Relaxed structures: R-3m MgCN2(11-20) on R-3m RbSmS2(11-20)

4 cells of MgCN2(11-20) on 2 of RbSmS2(11-20), with [4-40-1] along [2-201]; the film is strained by +1.9% and +1.6% in the plane and −1.0% along its normal. The learned potential PET-MAD placed the film on the substrate, for up to three pairs of terminations. DFT then relaxed up to 6 Å on each side of the interface, with the rest of the substrate held and the rest of the film rigid, and the same atoms of each slab alone.

The interface (48 C, 48 Mg, 96 N, 18 Rb, 36 S and 18 Sm atoms), relaxed in r2SCAN+rVV10:
264
Lattice="-4.7785 7.6324 0 -9.557 -7.6324 0 0 0 50.4" pbc="T T F"
Rb -7.168 0.002 7.058
Rb -0.001 0.002 7.058
S -6.962 -5.202 7.314
S -9.759 -2.425 7.317
S -4.573 2.43 7.314
S -7.37 5.207 7.317
Sm -11.945 -3.813 7.727
Sm -4.777 -3.813 7.727
Sm -8.361 -3.814 9.198
Sm -5.972 3.819 9.198
Rb -10.751 0.001 9.266
Rb -3.584 0.001 9.266
S -10.695 -5.368 9.395
S -6.03 -2.261 9.394
S -8.306 2.264 9.395
S -3.641 5.372 9.394
S -7.154 -5.25 11.36
S -9.57 -2.382 11.361
Rb -14.331 0 11.389
Rb -7.164 0 11.389
S -4.764 2.382 11.36
S -7.181 5.251 11.361
Sm -11.945 -3.815 11.451
Sm -4.778 -3.815 11.451
S -10.752 -5.322 13.365
Sm -8.362 -3.816 13.365
S -5.973 -2.31 13.365
Rb -10.752 0 13.365
Rb -3.584 0 13.365
S -8.362 2.31 13.365
Sm -5.973 3.816 13.365
S -3.584 5.322 13.365
S -7.168 -5.322 15.434
Sm -4.778 -3.816 15.434
S -9.557 -2.31 15.434
Rb -7.168 0 15.434
Rb 0 0 15.434
S -4.779 2.31 15.434
Sm -2.389 3.816 15.434
S -7.168 5.322 15.434
S -10.752 -5.322 17.503
Sm -8.362 -3.816 17.503
S -5.973 -2.31 17.503
Rb -10.752 0 17.503
Rb -3.584 0 17.503
S -8.362 2.31 17.503
Sm -5.973 3.816 17.503
S -3.584 5.322 17.503
Sm -11.949 -3.801 19.506
Rb -14.321 -0.01 19.487
S -7.13 -5.361 19.564
S -9.521 -2.348 19.594
Rb -7.164 -0.009 19.598
S -4.82 2.357 19.616
Sm -9.553 3.811 19.572
S -7.206 5.367 19.58
S -10.741 -5.392 21.463
S -3.584 5.36 21.531
Sm -8.312 -3.902 21.677
S -5.991 -2.318 21.682
S -8.318 2.279 21.668
Sm -6.002 3.907 21.687
Rb -10.698 -0.08 21.769
Rb -3.661 0.062 21.793
Sm -11.873 -3.921 23.393
Rb -0.053 -0.022 23.499
S -9.603 -2.563 23.658
S -4.754 2.642 23.715
Sm -9.594 3.73 23.662
S -7.134 -5.444 23.888
Rb -7.098 -0.024 24.037
S -7.338 5.4 23.978
N -1.507 2.008 25.01
C -2.413 1.331 25.504
Mg -9.248 -4.553 25.599
N -5.668 -2.623 25.582
N -13.295 -1.496 25.65
N -8.692 2.486 25.599
Mg -5.084 4.412 25.744
C -12.116 -1.184 25.84
Mg -4.129 -1.19 25.811
C -6.864 -2.774 25.914
C -7.487 2.607 25.933
N -3.335 0.684 25.984
Mg -9.955 0.884 26.008
N -10.96 -0.863 26.067
N -8.006 -2.949 26.244
N -6.34 2.74 26.263
N -8.528 -5.954 27.196
N -8.418 -0.047 27.315
N -3.613 3.575 27.311
C -2.387 3.699 27.328
C -7.317 -5.833 27.372
N -10.72 -3.814 27.352
Mg -9.554 -1.966 27.371
C -7.181 -0.092 27.353
N -5.958 -0.145 27.368
Mg -4.759 1.703 27.355
Mg -9.585 3.701 27.404
N -5.875 5.568 27.432
Mg -4.658 7.329 27.421
N -3.535 -2.16 27.542
N -10.889 1.923 27.538
C -7.092 5.518 27.509
Mg -9.6 -4.905 28.933
N -1.149 0.767 28.893
C -7.167 -3.003 29.039
N -5.938 -2.977 28.994
N -13.102 -1.145 28.999
C -11.874 -1.098 29.034
Mg -4.791 -1.105 29.024
N -3.601 0.775 29.028
C -2.378 0.769 28.958
N -8.386 2.708 28.971
C -7.155 2.707 29.038
Mg -4.721 4.558 29.008
N -8.387 -3.03 29.079
N -10.654 -1.052 29.074
Mg -9.53 0.844 29.059
N -5.935 2.707 29.102
N -8.383 -5.898 30.544
N -10.696 -3.981 30.607
Mg -9.523 -2.065 30.633
N -3.585 -2.073 30.635
N -5.911 -0.154 30.629
N -8.362 -0.138 30.619
C -7.136 -0.145 30.625
Mg -4.752 1.746 30.628
C -11.935 1.76 30.595
N -10.709 1.786 30.647
N -3.591 3.649 30.615
Mg -9.535 3.677 30.613
C -2.364 3.651 30.612
C -7.137 5.574 30.621
N -5.909 5.588 30.604
Mg -4.76 7.477 30.599
Mg -9.529 -4.924 32.228
N -8.368 -3.047 32.227
C -7.139 -3.012 32.228
N -5.911 -2.979 32.228
N -13.146 -1.139 32.227
C -11.918 -1.104 32.228
N -10.689 -1.071 32.228
Mg -4.75 -1.108 32.228
Mg -9.529 0.8 32.228
N -3.59 0.769 32.227
C -2.361 0.804 32.228
N -1.132 0.837 32.228
N -8.368 2.677 32.227
C -7.139 2.712 32.228
N -5.911 2.745 32.228
Mg -4.75 4.616 32.228
N -8.368 -5.909 33.833
N -10.689 -3.933 33.834
Mg -9.529 -2.062 33.833
N -3.59 -2.093 33.833
N -8.368 -0.185 33.833
C -7.139 -0.15 33.834
N -5.911 -0.117 33.834
C -11.918 1.759 33.834
N -10.689 1.791 33.834
Mg -4.75 1.754 33.833
N -3.59 3.632 33.833
Mg -9.529 3.662 33.833
C -2.361 3.667 33.834
C -7.139 5.575 33.834
N -5.911 5.607 33.834
Mg -4.75 7.479 33.833
Mg -9.529 -4.924 35.439
N -8.368 -3.047 35.438
C -7.139 -3.012 35.439
N -5.911 -2.979 35.44
N -13.146 -1.139 35.438
C -11.918 -1.104 35.439
N -10.689 -1.071 35.44
Mg -4.75 -1.108 35.439
Mg -9.529 0.8 35.439
N -3.59 0.769 35.438
C -2.361 0.804 35.439
N -1.132 0.837 35.44
N -8.368 2.677 35.438
C -7.139 2.712 35.439
N -5.911 2.745 35.44
Mg -4.75 4.616 35.439
N -8.368 -5.909 37.044
N -10.689 -3.933 37.046
Mg -9.529 -2.062 37.045
N -3.59 -2.093 37.044
N -8.368 -0.185 37.044
C -7.139 -0.15 37.045
N -5.911 -0.117 37.046
C -11.918 1.759 37.045
N -10.689 1.791 37.046
Mg -4.75 1.754 37.045
N -3.59 3.632 37.044
Mg -9.529 3.662 37.045
C -2.361 3.667 37.045
C -7.139 5.575 37.045
N -5.911 5.607 37.046
Mg -4.75 7.479 37.045
N -8.368 -3.047 38.65
N -13.146 -1.139 38.65
N -3.59 0.769 38.65
N -8.368 2.677 38.65
Mg -9.529 -4.924 38.651
C -7.139 -3.012 38.651
N -5.911 -2.979 38.651
C -11.918 -1.104 38.651
N -10.689 -1.071 38.651
Mg -4.75 -1.108 38.651
Mg -9.529 0.8 38.651
C -2.361 0.804 38.651
N -1.132 0.837 38.651
C -7.139 2.712 38.651
N -5.911 2.745 38.651
Mg -4.75 4.616 38.651
Mg -9.523 -2.061 40.209
Mg -4.745 1.756 40.209
Mg -9.523 3.664 40.209
Mg -4.745 7.48 40.209
N -8.366 -5.904 40.264
N -10.692 -3.939 40.264
N -3.587 -2.087 40.264
N -8.366 -0.179 40.264
C -7.14 -0.153 40.263
N -5.914 -0.123 40.264
C -11.918 1.755 40.263
N -10.692 1.785 40.264
N -3.587 3.637 40.264
C -2.361 3.664 40.263
C -7.14 5.572 40.263
N -5.914 5.601 40.264
N -8.354 -3.094 41.842
N -5.918 -2.938 41.848
N -13.133 -1.186 41.842
N -10.697 -1.03 41.848
N -3.576 0.722 41.842
N -1.14 0.878 41.848
N -8.354 2.631 41.842
N -5.918 2.786 41.848
C -7.136 -3.016 41.85
C -11.915 -1.108 41.85
C -2.358 0.8 41.85
C -7.136 2.708 41.85
Mg -9.521 -4.924 41.996
Mg -4.742 -1.108 41.996
Mg -9.521 0.8 41.996
Mg -4.742 4.616 41.996
Mg -9.519 -2.06 43.238
Mg -4.741 1.757 43.238
Mg -9.519 3.665 43.238
Mg -4.741 7.481 43.238
N -8.332 -6.126 43.471
N -10.707 -3.721 43.476
N -3.554 -2.31 43.471
N -8.332 -0.402 43.471
C -7.13 -0.155 43.505
N -5.928 0.095 43.476
C -11.908 1.753 43.505
N -10.707 2.003 43.476
N -3.554 3.415 43.471
C -2.351 3.662 43.505
C -7.13 5.57 43.505
N -5.928 5.819 43.476

The slab of R-3m RbSmS2(11-20) alone (18 Rb, 36 S and 18 Sm atoms), relaxed in r2SCAN+rVV10:
72
Lattice="-4.7785 7.6324 0 -9.557 -7.6324 0 0 0 30.24" pbc="T T F"
Rb -7.168 0.002 6.74
Rb -0.001 0.002 6.74
S -6.962 -5.202 6.996
S -9.759 -2.425 6.999
S -4.573 2.43 6.996
S -7.37 5.207 6.999
Sm -11.945 -3.813 7.409
Sm -4.777 -3.813 7.409
Sm -8.361 -3.814 8.881
Rb -10.751 0.001 8.948
Rb -3.584 0.001 8.948
Sm -5.972 3.819 8.881
S -10.695 -5.368 9.077
S -6.03 -2.261 9.076
S -8.306 2.264 9.077
S -3.641 5.372 9.076
S -7.154 -5.25 11.042
S -9.57 -2.382 11.043
S -4.764 2.382 11.042
S -7.181 5.251 11.043
Sm -11.945 -3.815 11.133
Sm -4.778 -3.815 11.133
Rb -14.331 0 11.071
Rb -7.164 0 11.071
S -10.752 -5.322 13.047
Sm -8.362 -3.816 13.047
S -5.973 -2.31 13.047
Rb -10.752 0 13.047
Rb -3.584 0 13.047
S -8.362 2.31 13.047
Sm -5.973 3.816 13.047
S -3.584 5.322 13.047
S -7.168 -5.322 15.116
Sm -4.778 -3.816 15.116
S -9.557 -2.31 15.116
Rb -7.168 0 15.116
Rb 0 0 15.116
S -4.779 2.31 15.116
Sm -2.389 3.816 15.116
S -7.168 5.322 15.116
S -10.752 -5.322 17.186
Sm -8.362 -3.816 17.186
S -5.973 -2.31 17.186
Rb -10.752 0 17.186
Rb -3.584 0 17.186
S -8.362 2.31 17.186
Sm -5.973 3.816 17.186
S -3.584 5.322 17.186
S -7.165 -5.303 19.249
Sm -4.779 -3.816 19.174
S -9.56 -2.33 19.249
Rb -7.169 0 19.215
Rb -0.001 0 19.215
S -4.775 2.33 19.249
Sm -2.39 3.816 19.174
S -7.171 5.302 19.249
S -10.723 -5.389 21.279
S -6.003 -2.244 21.279
S -8.334 2.244 21.279
S -3.614 5.389 21.279
Rb -10.752 0 21.366
Rb -3.584 0 21.367
Sm -8.363 -3.817 21.456
Sm -5.974 3.815 21.456
Sm -4.779 -3.816 23.024
Sm -2.39 3.817 23.024
S -7.005 -5.264 23.377
S -9.72 -2.368 23.376
S -4.616 2.368 23.377
S -7.331 5.264 23.376
Rb -7.175 -0.004 23.62
Rb -0.005 -0.002 23.621

The strained slab of R-3m MgCN2(11-20) alone (48 C, 48 Mg and 96 N atoms), relaxed in r2SCAN+rVV10:
192
Lattice="-4.7785 7.6324 0 -9.557 -7.6324 0 0 0 32" pbc="T T F"
C -7.145 -3.006 7.139
C -11.924 -1.098 7.139
C -2.367 0.81 7.139
C -7.145 2.718 7.139
N -8.348 -3.255 7.161
N -5.942 -2.757 7.16
N -13.127 -1.347 7.161
N -10.721 -0.849 7.16
N -3.57 0.561 7.161
N -1.163 1.059 7.16
N -8.348 2.469 7.161
N -5.942 2.967 7.16
Mg -9.535 -4.913 7.39
Mg -4.757 -1.097 7.39
Mg -9.535 0.811 7.39
Mg -4.757 4.627 7.39
Mg -9.536 -2.052 8.635
Mg -4.758 1.765 8.635
Mg -9.536 3.673 8.635
Mg -4.758 7.489 8.635
N -8.368 -5.935 8.788
N -10.705 -3.892 8.785
N -3.59 -2.119 8.788
N -8.368 -0.211 8.788
C -7.147 -0.143 8.784
N -5.927 -0.075 8.785
C -11.926 1.765 8.784
N -10.705 1.833 8.785
N -3.59 3.605 8.788
C -2.369 3.673 8.784
C -7.147 5.581 8.784
N -5.926 5.649 8.785
Mg -9.539 -4.912 10.426
N -8.378 -3.025 10.363
C -7.15 -3.005 10.364
N -5.922 -2.984 10.362
N -13.156 -1.117 10.363
C -11.928 -1.096 10.364
N -10.7 -1.076 10.362
Mg -4.76 -1.096 10.426
Mg -9.539 0.812 10.426
N -3.599 0.791 10.363
C -2.371 0.812 10.364
N -1.143 0.832 10.362
N -8.378 2.699 10.363
C -7.15 2.72 10.364
N -5.922 2.74 10.362
Mg -4.76 4.628 10.426
N -8.377 -5.875 11.991
N -10.704 -3.949 11.989
Mg -9.54 -2.05 11.961
N -3.598 -2.059 11.991
N -8.377 -0.151 11.991
C -7.151 -0.142 11.99
N -5.925 -0.133 11.989
C -11.93 1.766 11.99
N -10.704 1.775 11.989
Mg -4.761 1.766 11.961
Mg -9.54 3.674 11.961
N -3.598 3.665 11.991
C -2.373 3.674 11.99
C -7.151 5.582 11.99
N -5.925 5.591 11.989
Mg -4.761 7.49 11.961
Mg -9.542 -4.914 13.595
N -8.381 -3.037 13.594
C -7.153 -3.002 13.595
N -5.924 -2.969 13.595
N -13.159 -1.129 13.594
C -11.931 -1.094 13.595
N -10.702 -1.061 13.595
Mg -4.763 -1.098 13.595
Mg -9.542 0.81 13.595
N -3.603 0.78 13.594
C -2.374 0.814 13.595
N -1.145 0.847 13.595
N -8.381 2.688 13.594
C -7.153 2.723 13.595
N -5.924 2.755 13.595
Mg -4.763 4.627 13.595
N -8.381 -5.899 15.2
N -10.702 -3.923 15.201
Mg -9.542 -2.052 15.2
N -3.603 -2.083 15.2
N -8.381 -0.174 15.2
C -7.153 -0.139 15.2
N -5.924 -0.107 15.201
C -11.931 1.769 15.2
N -10.702 1.801 15.201
Mg -4.763 1.764 15.2
N -3.603 3.642 15.2
Mg -9.542 3.672 15.2
C -2.374 3.677 15.2
C -7.153 5.585 15.2
N -5.924 5.617 15.201
Mg -4.763 7.489 15.2
Mg -9.542 -4.914 16.806
N -8.381 -3.037 16.805
C -7.153 -3.002 16.806
N -5.924 -2.969 16.807
N -13.159 -1.129 16.805
C -11.931 -1.094 16.806
N -10.702 -1.061 16.807
Mg -4.763 -1.098 16.806
Mg -9.542 0.81 16.806
N -3.603 0.78 16.805
C -2.374 0.814 16.806
N -1.145 0.847 16.807
N -8.381 2.688 16.805
C -7.153 2.723 16.806
N -5.924 2.755 16.807
Mg -4.763 4.627 16.806
N -8.381 -5.899 18.411
N -10.702 -3.923 18.413
Mg -9.542 -2.052 18.412
N -3.603 -2.083 18.411
N -8.381 -0.174 18.411
C -7.153 -0.139 18.412
N -5.924 -0.107 18.413
C -11.931 1.769 18.412
N -10.702 1.801 18.413
Mg -4.763 1.764 18.412
N -3.603 3.642 18.411
Mg -9.542 3.672 18.412
C -2.374 3.677 18.412
C -7.153 5.585 18.412
N -5.924 5.617 18.413
Mg -4.763 7.489 18.412
Mg -9.542 -4.914 20.018
N -8.381 -3.037 20.017
C -7.153 -3.002 20.018
N -5.924 -2.969 20.018
N -13.159 -1.129 20.017
C -11.931 -1.094 20.018
N -10.702 -1.061 20.018
Mg -4.763 -1.098 20.018
Mg -9.542 0.81 20.018
N -3.603 0.78 20.017
C -2.374 0.814 20.018
N -1.145 0.847 20.018
N -8.381 2.688 20.017
C -7.153 2.723 20.018
N -5.924 2.755 20.018
Mg -4.763 4.627 20.018
N -8.379 -5.893 21.631
N -10.705 -3.929 21.631
Mg -9.536 -2.05 21.576
N -3.6 -2.077 21.631
N -8.379 -0.169 21.631
C -7.153 -0.142 21.63
N -5.927 -0.113 21.631
C -11.931 1.766 21.63
N -10.705 1.795 21.631
Mg -4.758 1.766 21.576
N -3.6 3.647 21.631
Mg -9.536 3.674 21.576
C -2.374 3.674 21.63
C -7.153 5.582 21.63
N -5.927 5.612 21.631
Mg -4.758 7.49 21.576
N -8.367 -3.084 23.209
C -7.149 -3.006 23.217
N -5.931 -2.928 23.215
N -13.146 -1.176 23.209
C -11.928 -1.098 23.217
N -10.71 -1.02 23.215
N -3.589 0.733 23.209
C -2.371 0.81 23.217
N -1.153 0.888 23.215
N -8.367 2.641 23.209
C -7.149 2.718 23.217
N -5.932 2.796 23.215
Mg -9.534 -4.914 23.363
Mg -4.756 -1.098 23.363
Mg -9.534 0.81 23.363
Mg -4.756 4.626 23.363
Mg -9.532 -2.05 24.605
Mg -4.754 1.767 24.605
Mg -9.532 3.675 24.605
Mg -4.754 7.491 24.605
N -8.345 -6.116 24.838
N -10.72 -3.711 24.843
N -3.567 -2.3 24.838
N -8.345 -0.392 24.838
N -5.941 0.105 24.843
N -10.72 2.013 24.843
N -3.567 3.425 24.838
N -5.941 5.829 24.843
C -7.143 -0.145 24.872
C -11.921 1.764 24.872
C -2.364 3.672 24.872
C -7.143 5.58 24.872
